Relaxed structures from a DFT study of S at the coincidence interface of Rh(111) with N-terminated TiN(111)

They can include metastable forms and reference structures, such as a clean host or a free molecule. Learned potentials proposed many of the starting structures, and made any amorphous part.

A periodic cell (N52Rh95STi39), relaxed in r2SCAN with the first 42 atoms held:
187
Lattice="10.7495 0 0 -5.3747 9.3093 0 -5.3747 3.1031 21.6533" pbc="T T T"
Ti 5.374 3.112 17.783
Ti -2.484 3.81 17.783
Ti 0.38 4.551 17.793
Ti 3.301 5.223 17.793
Ti -4.519 5.936 17.786
Ti -1.626 6.723 17.834
Ti 1.259 7.416 17.793
Ti -6.606 8.067 17.834
Ti -0.823 9.596 17.786
Ti -8.7 10.267 17.783
Ti -5.842 10.967 17.786
Ti -2.952 11.709 17.834
Ti -3.728 8.833 17.927
N 0.761 2.892 18.72
N 3.7 3.566 18.724
N -1.254 5.034 18.724
N 1.647 5.73 18.673
N -6.202 6.382 18.72
N -0.368 7.916 18.72
N 2.494 8.59 18.724
N -3.282 7.118 18.843
N -5.437 9.304 18.843
N -2.466 10.077 18.843
N -4.146 4.289 18.853
N 0.416 10.743 18.853
N -7.455 11.467 18.853
Rh -2.357 3.338 20.601
Rh 0.396 3.372 20.629
Rh 3.08 3.438 20.626
Rh -5.03 3.458 20.601
Rh -1.055 5.634 20.626
Rh -6.436 5.826 20.629
Rh -3.788 5.757 20.551
Rh -2.447 7.959 20.623
Rh 0.23 7.992 20.629
Rh -7.835 8.117 20.626
Rh -5.126 8.16 20.623
Rh -1.035 10.319 20.551
Rh -9.172 10.393 20.601
Rh -6.362 10.422 20.551
Rh -3.612 10.38 20.623
Rh 1.647 5.73 20.652
Rh 2.969 1.832 1.128
Rh 0.285 1.861 1.13
Rh 4.315 4.148 1.147
Rh -1.067 4.212 1.148
Rh 1.604 4.17 1.124
Rh 7.013 4.182 1.148
Rh -2.4 6.538 1.127
Rh 3.02 6.488 1.126
Rh 5.676 6.493 1.132
Rh 0.305 6.554 1.123
Rh -1.029 8.849 1.133
Rh 1.685 8.844 1.148
Rh 4.361 8.834 1.133
Rh 5.682 1.853 1.151
Rh 8.366 1.859 1.152
Rh -3.731 8.838 1.154
Rh -1.044 1.071 3.33
Rh 1.64 1.081 3.317
Rh 4.325 1.09 3.315
Rh 7.02 1.077 3.331
Rh -2.377 3.414 3.325
Rh 0.295 3.413 3.306
Rh 2.975 3.42 3.32
Rh 5.673 3.424 3.322
Rh -3.725 5.748 3.322
Rh -1.039 5.744 3.317
Rh 1.64 5.743 3.318
Rh 4.325 5.747 3.316
Rh -5.074 8.063 3.32
Rh -2.385 8.07 3.318
Rh 0.299 8.064 3.317
Rh 2.987 8.06 3.331
Rh -1.05 2.627 5.516
Rh 1.612 2.647 5.477
Rh 4.328 2.662 5.478
Rh 7.035 2.655 5.483
Rh -2.384 4.966 5.512
Rh 0.29 4.959 5.505
Rh 2.984 4.976 5.509
Rh 5.683 4.978 5.508
Rh -3.725 7.3 5.522
Rh -1.044 7.291 5.509
Rh 1.635 7.3 5.512
Rh 4.332 7.299 5.522
Rh -5.075 9.615 5.531
Rh -2.389 9.627 5.507
Rh 0.297 9.634 5.499
Rh 2.979 9.623 5.538
Rh 2.952 1.942 7.627
Rh 5.674 1.96 7.637
Rh 0.307 1.831 7.718
Rh 8.334 1.83 7.721
Rh -1.018 4.14 7.706
Rh -3.687 4.221 7.701
Rh 1.637 4.197 7.689
Rh 4.343 4.285 7.693
Rh -2.363 6.497 7.693
Rh 0.293 6.496 7.692
Rh 2.97 6.546 7.705
Rh -5.058 6.573 7.714
Rh -3.736 8.846 7.705
Rh -1.076 8.829 7.727
Rh 1.598 8.847 7.719
Rh 4.309 8.858 7.735
S -1.07 10.489 9.306
Rh -2.403 3.304 9.874
Rh 0.415 3.279 9.884
Rh 3.105 3.493 9.881
Rh 5.733 3.607 9.9
Rh -1.026 5.59 9.885
Rh -3.683 5.733 9.888
Rh 1.651 5.718 9.865
Rh 4.356 5.899 9.885
Rh -2.419 7.92 9.935
Rh 0.206 7.936 9.896
Rh 2.865 8.141 9.892
Rh -5.078 8.241 9.932
Rh -3.379 10.347 9.97
Rh -6.553 10.391 9.955
Rh 1.222 10.396 9.963
N -2.019 2.137 11.666
N -4.171 4.31 11.715
N -3.301 7.17 11.688
N -5.378 9.284 11.701
N 0.803 2.86 11.798
N 3.683 3.508 11.804
N -1.254 5.067 11.798
N 1.651 5.719 11.846
N 4.548 6.413 11.804
N -0.404 7.897 11.808
N 2.528 8.569 11.811
N -2.515 10.022 11.806
N 0.412 10.712 11.819
Ti 7.049 2.621 12.629
Ti -0.844 3.382 12.681
Ti 2.046 4.031 12.719
Ti 4.924 4.722 12.689
Ti -2.936 5.518 12.732
Ti -0.006 6.228 12.725
Ti 2.91 6.904 12.729
Ti -4.971 7.634 12.74
Ti 0.867 9.056 12.706
Ti -6.989 9.788 12.739
Ti -4.14 10.489 12.737
Ti 4.132 1.85 12.782
Ti -2.075 8.349 12.751
N -2.488 3.808 14.03
N 2.459 2.377 14.093
N 5.375 3.098 14.052
N 0.404 4.531 14.082
N 3.305 5.239 14.086
N -4.548 5.969 14.061
N -1.669 6.685 14.075
N 1.238 7.397 14.092
N -6.608 8.11 14.074
N -3.734 8.822 14.085
N -0.841 9.539 14.085
N 2.075 10.264 14.055
N -5.797 10.97 14.07
Ti -4.145 4.278 15.239
Ti -7.458 11.469 15.247
Ti 0.796 2.846 15.265
Ti 3.718 3.554 15.271
Ti -1.273 5.018 15.262
Ti 1.645 5.722 15.261
Ti -6.184 6.429 15.262
Ti -3.309 7.165 15.301
Ti -0.421 7.896 15.268
Ti 2.5 8.603 15.27
Ti -5.373 9.291 15.298
Ti -2.509 10.018 15.309
Ti 0.427 10.742 15.258
N 2.057 4.052 16.438
N -0.009 6.206 16.438
N 2.893 6.918 16.436
N -3.726 2.626 16.47
N -0.846 3.337 16.458
N 4.963 4.764 16.458
N -2.904 5.481 16.471
N -4.961 7.64 16.502
N -2.083 8.355 16.504
N 0.825 9.078 16.46
N -7.04 9.793 16.471
N -4.143 10.491 16.506
N -1.239 11.217 16.474

A periodic cell (N52Rh95STi39), relaxed in r2SCAN with the first 42 atoms held:
187
Lattice="10.7495 0 0 -5.3747 9.3093 0 -5.3747 3.1031 21.6533" pbc="T T T"
Ti 5.374 3.112 17.783
Ti -2.484 3.81 17.783
Ti 0.38 4.551 17.793
Ti 3.301 5.223 17.793
Ti -4.519 5.936 17.786
Ti -1.626 6.723 17.834
Ti 1.259 7.416 17.793
Ti -6.606 8.067 17.834
Ti -0.823 9.596 17.786
Ti -8.7 10.267 17.783
Ti -5.842 10.967 17.786
Ti -2.952 11.709 17.834
Ti -3.728 8.833 17.927
N 0.761 2.892 18.72
N 3.7 3.566 18.724
N -1.254 5.034 18.724
N 1.647 5.73 18.673
N -6.202 6.382 18.72
N -0.368 7.916 18.72
N 2.494 8.59 18.724
N -3.282 7.118 18.843
N -5.437 9.304 18.843
N -2.466 10.077 18.843
N -4.146 4.289 18.853
N 0.416 10.743 18.853
N -7.455 11.467 18.853
Rh -2.357 3.338 20.601
Rh 0.396 3.372 20.629
Rh 3.08 3.438 20.626
Rh -5.03 3.458 20.601
Rh -1.055 5.634 20.626
Rh -6.436 5.826 20.629
Rh -3.788 5.757 20.551
Rh -2.447 7.959 20.623
Rh 0.23 7.992 20.629
Rh -7.835 8.117 20.626
Rh -5.126 8.16 20.623
Rh -1.035 10.319 20.551
Rh -9.172 10.393 20.601
Rh -6.362 10.422 20.551
Rh -3.612 10.38 20.623
Rh 1.647 5.73 20.652
Rh 2.993 1.818 1.129
Rh 0.309 1.851 1.13
Rh 4.342 4.134 1.145
Rh -1.042 4.206 1.147
Rh 1.633 4.155 1.133
Rh -2.378 6.526 1.133
Rh 0.325 6.542 1.126
Rh 3.045 6.476 1.127
Rh 5.699 6.483 1.135
Rh -1.009 8.836 1.134
Rh 1.706 8.834 1.149
Rh 4.383 8.823 1.133
Rh 5.704 1.84 1.152
Rh 8.387 1.852 1.154
Rh 7.037 4.171 1.155
Rh -3.709 8.826 1.155
Rh -1 1.054 3.325
Rh 1.685 1.062 3.321
Rh 4.365 1.069 3.324
Rh 7.06 1.061 3.328
Rh -2.338 3.397 3.336
Rh 0.348 3.392 3.312
Rh 3.021 3.399 3.319
Rh 5.717 3.399 3.332
Rh -3.685 5.726 3.33
Rh -1.003 5.725 3.334
Rh 1.679 5.714 3.309
Rh 4.368 5.725 3.321
Rh -5.033 8.044 3.322
Rh -2.348 8.049 3.323
Rh 0.335 8.044 3.318
Rh 3.028 8.037 3.329
Rh -0.972 2.609 5.489
Rh 1.706 2.612 5.516
Rh 4.377 2.631 5.491
Rh 7.079 2.618 5.509
Rh -2.335 4.936 5.536
Rh 0.351 4.927 5.511
Rh 3.041 4.945 5.513
Rh 5.735 4.946 5.519
Rh 1.686 7.249 5.483
Rh -3.672 7.269 5.529
Rh -0.993 7.272 5.527
Rh 4.387 7.271 5.529
Rh -5.011 9.592 5.526
Rh -2.325 9.599 5.532
Rh 0.347 9.605 5.496
Rh 3.046 9.59 5.509
Rh -2.258 1.805 7.691
Rh 0.418 1.813 7.707
Rh 3.096 1.861 7.71
Rh 5.726 1.911 7.677
Rh -0.953 4.106 7.705
Rh -3.62 4.203 7.745
Rh 1.726 4.16 7.706
Rh 4.408 4.215 7.699
Rh -4.995 6.511 7.72
Rh -2.305 6.478 7.72
Rh 0.35 6.451 7.693
Rh 3.028 6.506 7.7
Rh -6.334 8.789 7.716
Rh -3.647 8.825 7.703
Rh -1.014 8.82 7.743
Rh 1.651 8.766 7.652
S 1.69 10.312 9.316
Rh -2.292 3.178 9.918
Rh 0.469 3.296 9.886
Rh 3.166 3.434 9.881
Rh 5.798 3.569 9.933
Rh -0.984 5.548 9.889
Rh 1.7 5.706 9.865
Rh 4.375 5.848 9.893
Rh 0.235 7.91 9.909
Rh -2.333 7.992 9.907
Rh -4.986 8.069 9.899
Rh 2.928 8.156 9.884
Rh -3.435 10.36 9.927
Rh -3.611 5.73 9.959
Rh -6.191 10.294 9.952
Rh -0.672 10.429 9.982
N -2.104 2.184 11.734
N -4.199 4.34 11.701
N -3.338 7.174 11.653
N -5.423 9.305 11.664
N -2.56 10.012 11.741
N 0.764 2.892 11.816
N 3.633 3.561 11.82
N -1.287 5.085 11.806
N 1.625 5.74 11.845
N 4.528 6.438 11.798
N -0.444 7.899 11.8
N 2.464 8.592 11.806
N 0.311 10.734 11.788
Ti 6.96 2.635 12.649
Ti 4.054 1.874 12.73
Ti -0.901 3.398 12.688
Ti 2.003 4.063 12.735
Ti 4.889 4.754 12.704
Ti -2.967 5.523 12.75
Ti -0.032 6.242 12.727
Ti 2.884 6.94 12.714
Ti -5.001 7.659 12.747
Ti -2.126 8.349 12.749
Ti 0.805 9.083 12.713
Ti -7.057 9.824 12.698
Ti -4.189 10.516 12.727
N -2.52 3.834 14.042
N 2.031 10.281 14.042
N 2.43 2.387 14.087
N 5.339 3.114 14.054
N 0.377 4.545 14.091
N 3.278 5.26 14.089
N -4.576 5.985 14.06
N -1.691 6.7 14.075
N 1.209 7.412 14.089
N -6.638 8.126 14.067
N -3.762 8.837 14.068
N -0.878 9.555 14.078
N -5.826 10.978 14.063
Ti -4.164 4.298 15.248
Ti -7.483 11.479 15.242
Ti 0.774 2.861 15.268
Ti 3.697 3.559 15.268
Ti -1.291 5.034 15.263
Ti 1.633 5.742 15.262
Ti -6.205 6.44 15.265
Ti -3.333 7.181 15.299
Ti -0.446 7.903 15.272
Ti 2.477 8.62 15.258
Ti -5.396 9.303 15.286
Ti -2.531 10.023 15.293
Ti 0.397 10.754 15.251
N 2.04 4.059 16.438
N -0.023 6.217 16.439
N 2.879 6.929 16.436
N -3.744 2.632 16.467
N -0.86 3.343 16.458
N 4.946 4.772 16.458
N -2.919 5.488 16.472
N -4.976 7.65 16.5
N -2.098 8.364 16.504
N 0.808 9.087 16.456
N -7.055 9.802 16.467
N -4.16 10.5 16.499
N -1.257 11.224 16.472

A periodic cell (N52Rh95STi39), relaxed in r2SCAN with the first 42 atoms held:
187
Lattice="10.7495 0 0 -5.3747 9.3093 0 -5.3747 3.1031 21.6533" pbc="T T T"
Ti 5.374 3.112 17.783
Ti -2.484 3.81 17.783
Ti 0.38 4.551 17.793
Ti 3.301 5.223 17.793
Ti -4.519 5.936 17.786
Ti -1.626 6.723 17.834
Ti 1.259 7.416 17.793
Ti -6.606 8.067 17.834
Ti -0.823 9.596 17.786
Ti -8.7 10.267 17.783
Ti -5.842 10.967 17.786
Ti -2.952 11.709 17.834
Ti -3.728 8.833 17.927
N 0.761 2.892 18.72
N 3.7 3.566 18.724
N -1.254 5.034 18.724
N 1.647 5.73 18.673
N -6.202 6.382 18.72
N -0.368 7.916 18.72
N 2.494 8.59 18.724
N -3.282 7.118 18.843
N -5.437 9.304 18.843
N -2.466 10.077 18.843
N -4.146 4.289 18.853
N 0.416 10.743 18.853
N -7.455 11.467 18.853
Rh -2.357 3.338 20.601
Rh 0.396 3.372 20.629
Rh 3.08 3.438 20.626
Rh -5.03 3.458 20.601
Rh -1.055 5.634 20.626
Rh -6.436 5.826 20.629
Rh -3.788 5.757 20.551
Rh -2.447 7.959 20.623
Rh 0.23 7.992 20.629
Rh -7.835 8.117 20.626
Rh -5.126 8.16 20.623
Rh -1.035 10.319 20.551
Rh -9.172 10.393 20.601
Rh -6.362 10.422 20.551
Rh -3.612 10.38 20.623
Rh 1.647 5.73 20.652
Rh 0.293 1.841 1.132
Rh 2.979 1.807 1.128
Rh 1.616 4.141 1.126
Rh 4.326 4.118 1.144
Rh -1.058 4.192 1.149
Rh -2.389 6.514 1.131
Rh 0.314 6.527 1.125
Rh 3.029 6.458 1.127
Rh 5.686 6.468 1.13
Rh -1.02 8.823 1.127
Rh 1.692 8.816 1.144
Rh 4.368 8.81 1.128
Rh 5.691 1.825 1.152
Rh 8.373 1.84 1.151
Rh 7.023 4.157 1.15
Rh -3.723 8.816 1.151
Rh -1.031 1.036 3.319
Rh 1.653 1.045 3.315
Rh 4.341 1.047 3.314
Rh 7.028 1.033 3.322
Rh -2.362 3.37 3.334
Rh 0.32 3.373 3.319
Rh 2.996 3.372 3.327
Rh 5.694 3.364 3.324
Rh -3.702 5.7 3.321
Rh -1.021 5.702 3.331
Rh 1.658 5.693 3.318
Rh 4.347 5.691 3.311
Rh -5.057 8.022 3.308
Rh -2.368 8.029 3.314
Rh 0.312 8.015 3.312
Rh 3.001 8.009 3.321
Rh -1.022 2.565 5.519
Rh 1.663 2.579 5.517
Rh 4.361 2.582 5.518
Rh 7.045 2.564 5.516
Rh -2.361 4.897 5.527
Rh 0.319 4.903 5.511
Rh 3.013 4.904 5.511
Rh 5.713 4.885 5.478
Rh -3.697 7.237 5.494
Rh -1.026 7.242 5.52
Rh 1.653 7.236 5.512
Rh 4.352 7.22 5.482
Rh -5.061 9.562 5.499
Rh -2.36 9.579 5.498
Rh 0.306 9.567 5.506
Rh 2.985 9.559 5.49
Rh 5.736 6.405 7.631
Rh 4.303 8.742 7.639
Rh 8.405 1.716 7.71
Rh 0.347 1.776 7.723
Rh 3.034 1.835 7.704
Rh 5.68 1.804 7.714
Rh -0.995 4.066 7.717
Rh 1.681 4.126 7.705
Rh 7.105 4.079 7.702
Rh 4.389 4.164 7.687
Rh -2.345 6.406 7.725
Rh 0.304 6.436 7.708
Rh 2.986 6.439 7.697
Rh -3.689 8.793 7.654
Rh -1.077 8.78 7.715
Rh 1.6 8.757 7.688
S -5.059 7.962 9.346
Rh 5.799 3.35 9.844
Rh 1.584 10.284 9.849
Rh -2.197 3.058 9.93
Rh 0.432 3.267 9.889
Rh 3.14 3.469 9.885
Rh -1.016 5.541 9.886
Rh 1.662 5.674 9.866
Rh 4.45 5.918 9.887
Rh -2.624 7.879 9.927
Rh 0.125 7.959 9.891
Rh 2.809 8.027 9.901
Rh -3.516 10.384 9.924
Rh -3.606 5.453 9.961
Rh -6.117 9.971 9.98
Rh -0.968 10.422 9.963
N -4.174 4.375 11.666
N -2.515 10.069 11.701
N 0.372 10.733 11.686
N -2.068 2.219 11.769
N 0.781 2.91 11.823
N 3.66 3.586 11.81
N -1.262 5.098 11.816
N 1.642 5.759 11.846
N 4.559 6.489 11.812
N -3.331 7.222 11.752
N -0.416 7.917 11.81
N 2.501 8.61 11.793
N -5.409 9.359 11.81
Ti 6.987 2.679 12.622
Ti 4.1 1.904 12.733
Ti -0.865 3.427 12.719
Ti 2.032 4.081 12.732
Ti 4.912 4.797 12.681
Ti -2.939 5.562 12.738
Ti -0.013 6.262 12.734
Ti 2.906 6.951 12.722
Ti -2.092 8.382 12.731
Ti 0.846 9.098 12.696
Ti -7.029 9.86 12.729
Ti -4.158 10.547 12.744
Ti -4.977 7.701 12.787
N 5.364 3.132 14.028
N -2.507 3.852 14.049
N 2.043 10.3 14.041
N 2.461 2.406 14.081
N 0.395 4.563 14.097
N 3.298 5.277 14.085
N -4.558 5.997 14.069
N -1.674 6.72 14.08
N 1.228 7.429 14.088
N -6.627 8.143 14.089
N -3.733 8.867 14.084
N -0.85 9.578 14.065
N -5.807 11.008 14.09
Ti -4.155 4.309 15.241
Ti 0.41 10.771 15.244
Ti -2.104 2.186 15.252
Ti 0.797 2.879 15.277
Ti 3.719 3.576 15.265
Ti -1.28 5.048 15.272
Ti 1.643 5.753 15.263
Ti -6.193 6.451 15.274
Ti -3.316 7.199 15.303
Ti -0.429 7.927 15.267
Ti 2.486 8.631 15.261
Ti -5.386 9.323 15.308
Ti -2.51 10.044 15.294
N 2.052 4.07 16.439
N -0.014 6.228 16.438
N 2.887 6.939 16.439
N -3.735 2.64 16.468
N -0.851 3.355 16.459
N 4.957 4.78 16.46
N -2.909 5.498 16.473
N -4.965 7.659 16.506
N -2.086 8.374 16.504
N 0.814 9.099 16.457
N -7.048 9.811 16.473
N -4.147 10.51 16.504
N -1.244 11.235 16.472

A periodic cell (N52Rh95STi39), relaxed in r2SCAN with the first 42 atoms held:
187
Lattice="10.7495 0 0 -5.3747 9.3093 0 -5.3747 3.1031 21.6533" pbc="T T T"
Ti 5.374 3.112 17.783
Ti -2.484 3.81 17.783
Ti 0.38 4.551 17.793
Ti 3.301 5.223 17.793
Ti -4.519 5.936 17.786
Ti -1.626 6.723 17.834
Ti 1.259 7.416 17.793
Ti -6.606 8.067 17.834
Ti -0.823 9.596 17.786
Ti -8.7 10.267 17.783
Ti -5.842 10.967 17.786
Ti -2.952 11.709 17.834
Ti -3.728 8.833 17.927
N 0.761 2.892 18.72
N 3.7 3.566 18.724
N -1.254 5.034 18.724
N 1.647 5.73 18.673
N -6.202 6.382 18.72
N -0.368 7.916 18.72
N 2.494 8.59 18.724
N -3.282 7.118 18.843
N -5.437 9.304 18.843
N -2.466 10.077 18.843
N -4.146 4.289 18.853
N 0.416 10.743 18.853
N -7.455 11.467 18.853
Rh -2.357 3.338 20.601
Rh 0.396 3.372 20.629
Rh 3.08 3.438 20.626
Rh -5.03 3.458 20.601
Rh -1.055 5.634 20.626
Rh -6.436 5.826 20.629
Rh -3.788 5.757 20.551
Rh -2.447 7.959 20.623
Rh 0.23 7.992 20.629
Rh -7.835 8.117 20.626
Rh -5.126 8.16 20.623
Rh -1.035 10.319 20.551
Rh -9.172 10.393 20.601
Rh -6.362 10.422 20.551
Rh -3.612 10.38 20.623
Rh 1.647 5.73 20.652
Rh 3 1.837 1.128
Rh 0.319 1.868 1.129
Rh -1.034 4.223 1.144
Rh 1.639 4.174 1.122
Rh 4.347 4.151 1.149
Rh -2.371 6.543 1.13
Rh 3.052 6.495 1.125
Rh 5.705 6.497 1.133
Rh 0.336 6.561 1.127
Rh -3.702 8.843 1.149
Rh 4.391 8.841 1.129
Rh -1.001 8.854 1.131
Rh 1.715 8.855 1.147
Rh 5.711 1.858 1.152
Rh 8.399 1.871 1.152
Rh 7.044 4.185 1.155
Rh -0.979 1.088 3.316
Rh 1.698 1.09 3.317
Rh 4.376 1.106 3.319
Rh 7.075 1.103 3.327
Rh -2.326 3.432 3.335
Rh 0.357 3.417 3.295
Rh 3.031 3.427 3.326
Rh 5.722 3.433 3.335
Rh 1.696 5.749 3.313
Rh -3.673 5.755 3.325
Rh -0.985 5.758 3.325
Rh 4.38 5.753 3.32
Rh -5.017 8.069 3.321
Rh -2.335 8.079 3.316
Rh 0.353 8.081 3.308
Rh 3.046 8.073 3.324
Rh -0.967 2.64 5.5
Rh 1.707 2.646 5.507
Rh 4.402 2.668 5.521
Rh 7.094 2.667 5.517
Rh -2.309 4.986 5.525
Rh 0.369 4.954 5.485
Rh 3.057 4.985 5.511
Rh 5.756 4.994 5.521
Rh -3.651 7.311 5.529
Rh -0.969 7.317 5.497
Rh 1.719 7.315 5.479
Rh 4.406 7.312 5.523
Rh -4.997 9.629 5.523
Rh -2.325 9.647 5.503
Rh 3.08 9.649 5.496
Rh 0.37 9.66 5.48
Rh 0.382 6.484 7.644
Rh -0.974 8.926 7.649
Rh 1.713 8.934 7.628
Rh 0.427 1.83 7.725
Rh -2.274 1.87 7.701
Rh 3.094 1.908 7.713
Rh 5.761 1.984 7.697
Rh -0.922 4.157 7.682
Rh 1.742 4.187 7.688
Rh -3.588 4.285 7.73
Rh 4.442 4.269 7.713
Rh 3.08 6.541 7.693
Rh -4.966 6.586 7.729
Rh -2.271 6.568 7.717
Rh -6.337 8.865 7.709
Rh -3.607 8.861 7.716
S 0.614 7.923 9.329
Rh 1.687 10.555 9.831
Rh 0.498 3.304 9.885
Rh -2.225 3.356 9.865
Rh 3.169 3.506 9.879
Rh 5.903 3.691 9.929
Rh -0.932 5.546 9.905
Rh 1.713 5.721 9.859
Rh 4.43 5.896 9.888
Rh 2.909 8.148 9.907
Rh -5.039 8.201 9.904
Rh -3.423 10.304 9.913
Rh -0.835 10.616 9.94
Rh -3.521 6.06 9.959
Rh -6.395 10.38 9.973
Rh -1.566 8.05 10.067
N -2.072 2.136 11.69
N -3.364 7.115 11.729
N -5.423 9.277 11.671
N -2.564 10.002 11.745
N 0.339 10.637 11.669
N 0.76 2.863 11.81
N 3.628 3.529 11.819
N -4.224 4.264 11.765
N -1.3 5.046 11.808
N 1.593 5.723 11.848
N 4.511 6.398 11.816
N -0.521 7.887 11.838
N 2.445 8.563 11.826
Ti 6.961 2.554 12.614
Ti 4.059 1.84 12.735
Ti -0.897 3.365 12.701
Ti 1.995 4.042 12.729
Ti 4.875 4.712 12.713
Ti -3.002 5.462 12.734
Ti -0.072 6.217 12.744
Ti 2.861 6.901 12.71
Ti -5.01 7.617 12.737
Ti -7.045 9.769 12.716
Ti -4.186 10.492 12.73
Ti -2.162 8.319 12.769
Ti 0.775 9.019 12.76
N 5.336 3.074 14.048
N -2.525 3.798 14.043
N 2.024 10.261 14.031
N 2.432 2.367 14.078
N 0.364 4.521 14.089
N 3.268 5.236 14.093
N -4.587 5.954 14.076
N -1.711 6.675 14.098
N 1.191 7.387 14.086
N -6.648 8.104 14.072
N -3.78 8.815 14.083
N -0.886 9.54 14.082
N -5.83 10.953 14.064
Ti -4.17 4.263 15.247
Ti -7.491 11.452 15.237
Ti 0.773 2.843 15.266
Ti 3.687 3.539 15.27
Ti -1.297 5.009 15.27
Ti 1.616 5.73 15.257
Ti -6.222 6.423 15.268
Ti -3.344 7.157 15.304
Ti -0.459 7.893 15.288
Ti 2.461 8.602 15.264
Ti -5.407 9.291 15.294
Ti -2.533 10.009 15.297
Ti 0.392 10.737 15.25
N 2.037 4.045 16.437
N -0.032 6.202 16.442
N 2.875 6.915 16.439
N -3.746 2.618 16.469
N -0.865 3.329 16.456
N 4.941 4.759 16.456
N -2.927 5.473 16.473
N -4.983 7.637 16.5
N -2.106 8.352 16.51
N 0.803 9.075 16.46
N -7.059 9.788 16.472
N -4.165 10.487 16.502
N -1.261 11.214 16.473
